Relaxed structures: Im-3m Li(110) on Pm-3m ZrRh3(100)

9 cells of Li(110) on 5 of ZrRh3(100), with [1-1-1] along [012]; the film is strained by +3.1% and −2.8% in the plane and −0.5% along its normal. The learned potential PET-MAD placed the film on the substrate, for up to three pairs of terminations. DFT then relaxed up to 6 Å on each side of the interface, with the rest of the substrate held and the rest of the film rigid, and the same atoms of each slab alone.

The interface (Li45Rh45Zr15), relaxed in r2SCAN+rVV10:
105
Lattice="3.9219 7.8438 0 -7.8438 3.9219 0 0 0 34.56" pbc="T T F"
Rh -1.961 1.96 6.846
Rh -5.883 5.882 6.846
Rh -1.961 5.882 6.846
Rh 1.961 5.882 6.846
Rh -1.961 9.804 6.846
Zr -7.843 3.921 6.92
Zr -3.921 3.921 6.92
Zr 0.001 3.921 6.92
Zr -3.921 7.843 6.92
Zr 0.001 7.843 6.92
Rh -0.001 1.96 8.763
Rh -5.884 3.922 8.764
Rh -1.962 3.921 8.764
Rh 1.96 3.922 8.764
Rh -3.923 5.882 8.763
Rh -0.001 5.882 8.763
Rh -1.962 7.843 8.764
Rh 1.96 7.843 8.764
Rh -3.923 9.804 8.763
Rh -0.001 9.804 8.763
Zr -0.002 0.001 10.748
Rh -1.961 1.961 10.729
Zr -3.924 3.923 10.748
Zr -0.002 3.923 10.748
Rh -5.883 5.883 10.729
Rh -1.961 5.883 10.729
Rh 1.961 5.883 10.729
Zr -3.924 7.845 10.748
Zr -0.002 7.845 10.748
Rh -1.961 9.805 10.729
Rh -3.923 1.962 12.688
Rh -0.001 1.963 12.688
Rh -5.884 3.922 12.687
Rh -1.963 3.922 12.688
Rh 1.96 3.922 12.69
Rh -3.924 5.884 12.688
Rh 0 5.883 12.688
Rh -1.962 7.845 12.688
Rh 1.96 7.844 12.687
Rh -3.923 9.804 12.688
Rh -1.962 1.964 14.637
Rh -5.884 5.884 14.635
Rh -1.962 5.883 14.623
Rh 1.958 5.883 14.636
Zr 3.92 7.844 14.649
Rh -1.963 9.803 14.637
Zr -3.929 3.921 14.658
Zr -0.004 3.921 14.666
Zr -3.92 7.846 14.664
Zr 0.003 7.846 14.657
Rh -0.005 1.95 16.544
Rh -3.924 1.961 16.537
Rh -5.9 3.924 16.544
Rh -1.981 3.938 16.543
Rh -3.912 5.882 16.547
Rh -0.014 5.889 16.547
Rh -5.882 7.843 16.53
Rh -1.945 7.829 16.545
Rh 1.972 7.844 16.544
Rh -3.921 9.816 16.545
Li -0.022 3.923 18.146
Li -3.978 3.935 18.19
Li -3.896 7.845 18.154
Li 0.048 7.837 18.199
Li 3.914 7.843 18.25
Li -1.962 1.978 18.309
Li -5.887 5.901 18.307
Li 1.955 5.866 18.303
Li -1.96 9.794 18.315
Li -1.964 5.877 18.456
Li -4.137 6.236 20.643
Li 0.251 2.501 20.65
Li -2.815 3.39 20.742
Li -6.077 3.726 20.692
Li 0.186 5.485 20.656
Li 2.083 8.014 20.691
Li -1.213 8.304 20.738
Li -4.241 9.226 20.662
Li 0.58 1.283 23.095
Li -2.47 1.718 23.095
Li 1.888 3.897 23.095
Li -1.163 4.333 23.095
Li -4.213 4.769 23.095
Li 3.195 6.512 23.095
Li 0.145 6.948 23.095
Li -2.906 7.383 23.095
Li -1.599 9.998 23.095
Li -0.289 2.81 25.501
Li -3.34 3.246 25.501
Li -6.39 3.681 25.501
Li 1.018 5.424 25.501
Li -2.032 5.86 25.501
Li -5.083 6.296 25.501
Li 2.325 8.039 25.501
Li -0.725 8.475 25.501
Li -3.775 8.911 25.501
Li 0.584 1.288 27.851
Li -2.467 1.723 27.851
Li 1.891 3.902 27.851
Li -1.159 4.338 27.851
Li -4.21 4.774 27.851
Li 3.198 6.517 27.851
Li 0.148 6.953 27.851
Li -2.902 7.388 27.851
Li -1.595 10.003 27.851

The strained slab of Im-3m Li(110) alone (Li45), relaxed in r2SCAN+rVV10:
45
Lattice="3.9219 7.8438 0 -7.8438 3.9219 0 0 0 23.04" pbc="T T F"
Li 0.557 1.293 6.768
Li -2.493 1.729 6.768
Li 1.865 3.908 6.768
Li -1.186 4.344 6.768
Li -4.236 4.779 6.768
Li 3.172 6.522 6.768
Li 0.122 6.958 6.768
Li -2.929 7.394 6.768
Li -1.621 10.009 6.768
Li -0.314 2.816 9.116
Li -3.364 3.252 9.116
Li -6.414 3.688 9.116
Li 0.994 5.431 9.116
Li -2.057 5.867 9.116
Li -5.107 6.303 9.116
Li 2.301 8.046 9.116
Li -0.749 8.482 9.116
Li -3.8 8.917 9.116
Li 0.555 1.288 11.517
Li -2.496 1.723 11.517
Li 1.862 3.902 11.517
Li -1.188 4.338 11.517
Li -4.239 4.774 11.517
Li 3.169 6.517 11.517
Li 0.119 6.953 11.517
Li -2.932 7.388 11.517
Li -1.624 10.003 11.517
Li -0.315 2.815 13.922
Li -3.365 3.251 13.922
Li -6.416 3.686 13.922
Li 0.992 5.429 13.922
Li -2.058 5.865 13.922
Li -5.108 6.301 13.922
Li 2.3 8.044 13.922
Li -0.751 8.48 13.922
Li -3.801 8.916 13.922
Li 0.558 1.293 16.272
Li -2.493 1.728 16.272
Li 1.865 3.907 16.272
Li -1.185 4.343 16.272
Li -4.236 4.779 16.272
Li 3.173 6.522 16.272
Li 0.122 6.958 16.272
Li -2.928 7.393 16.272
Li -1.621 10.008 16.272

The interface (Li45Rh45Zr15), relaxed in r2SCAN+rVV10:
105
Lattice="3.9219 7.8438 0 -7.8438 3.9219 0 0 0 34.56" pbc="T T F"
Rh -3.92 1.96 6.585
Rh 0.002 1.96 6.585
Rh -5.881 3.916 6.585
Rh -1.959 3.916 6.585
Rh -3.92 5.882 6.585
Rh 0.002 5.882 6.585
Rh -5.881 7.838 6.585
Rh -1.959 7.838 6.585
Rh 1.963 7.838 6.585
Rh -3.92 9.804 6.585
Zr 0.001 0.001 8.432
Rh -1.961 1.96 8.406
Zr -3.921 3.923 8.432
Zr 0.001 3.923 8.432
Rh -5.883 5.881 8.406
Rh -1.961 5.881 8.406
Rh 1.961 5.881 8.406
Zr -3.921 7.845 8.432
Zr 0.001 7.845 8.432
Rh -1.961 9.803 8.406
Rh 0.001 1.96 10.377
Rh -5.883 3.919 10.377
Rh -1.961 3.919 10.377
Rh -3.921 5.881 10.377
Rh 0.001 5.881 10.377
Rh -5.883 7.841 10.377
Rh -1.961 7.841 10.377
Rh 1.961 7.841 10.377
Rh -3.921 9.803 10.377
Rh 0.001 9.803 10.377
Rh -1.962 1.959 12.317
Zr -7.842 3.921 12.324
Zr -3.917 3.918 12.327
Zr -0.006 3.922 12.327
Rh -5.883 5.881 12.314
Rh -1.96 5.88 12.317
Rh 1.959 5.881 12.311
Zr -3.924 7.841 12.325
Zr -0.001 7.842 12.328
Rh -1.959 9.802 12.311
Rh -3.91 1.959 14.302
Rh 0.003 1.963 14.289
Rh -5.876 3.921 14.29
Rh -1.962 3.919 14.315
Rh 1.952 3.918 14.291
Rh -3.927 5.877 14.29
Rh -0.013 5.88 14.302
Rh -1.969 7.836 14.283
Rh 1.968 7.847 14.282
Rh -3.922 9.803 14.285
Zr -7.817 3.928 16.084
Zr -3.919 3.91 16.119
Zr -0.008 3.928 16.12
Zr -3.951 7.836 16.085
Zr 0.001 7.84 16.1
Rh -5.885 5.882 16.34
Rh 1.943 5.9 16.279
Rh -1.944 9.783 16.278
Rh -1.929 1.939 16.363
Rh -1.995 5.9 16.363
Li 0.262 2 18.519
Li -5.956 3.393 18.515
Li -1.969 3.919 18.484
Li 2.017 4.426 18.505
Li -4.188 5.838 18.505
Li -0.317 6.047 18.497
Li 2.232 7.476 18.482
Li -2.219 8.183 18.468
Li 0.311 9.628 18.493
Li -3.961 9.706 20.635
Li -1.77 1.34 20.863
Li -3.704 3.969 20.948
Li -2.236 6.495 20.869
Li -0.32 3.861 20.954
Li -6.695 4.526 21.045
Li 0.95 6.489 21.028
Li -5.261 7.06 21.018
Li -0.992 9.169 21.027
Li 0.364 2.127 23.311
Li -2.687 2.563 23.311
Li -5.737 2.998 23.311
Li 1.671 4.741 23.311
Li -1.38 5.177 23.311
Li -4.43 5.613 23.311
Li 2.978 7.356 23.311
Li -0.072 7.792 23.311
Li -3.123 8.228 23.311
Li -1.813 1.039 25.716
Li -0.506 3.654 25.716
Li -3.556 4.09 25.716
Li -6.607 4.526 25.716
Li 0.801 6.269 25.716
Li -2.249 6.705 25.716
Li -5.3 7.14 25.716
Li -0.942 9.319 25.716
Li -3.992 9.755 25.716
Li 0.367 2.132 28.066
Li -2.684 2.568 28.066
Li -5.734 3.003 28.066
Li 1.674 4.746 28.066
Li -1.376 5.182 28.066
Li -4.427 5.618 28.066
Li 2.981 7.361 28.066
Li -0.069 7.797 28.066
Li -3.119 8.233 28.066
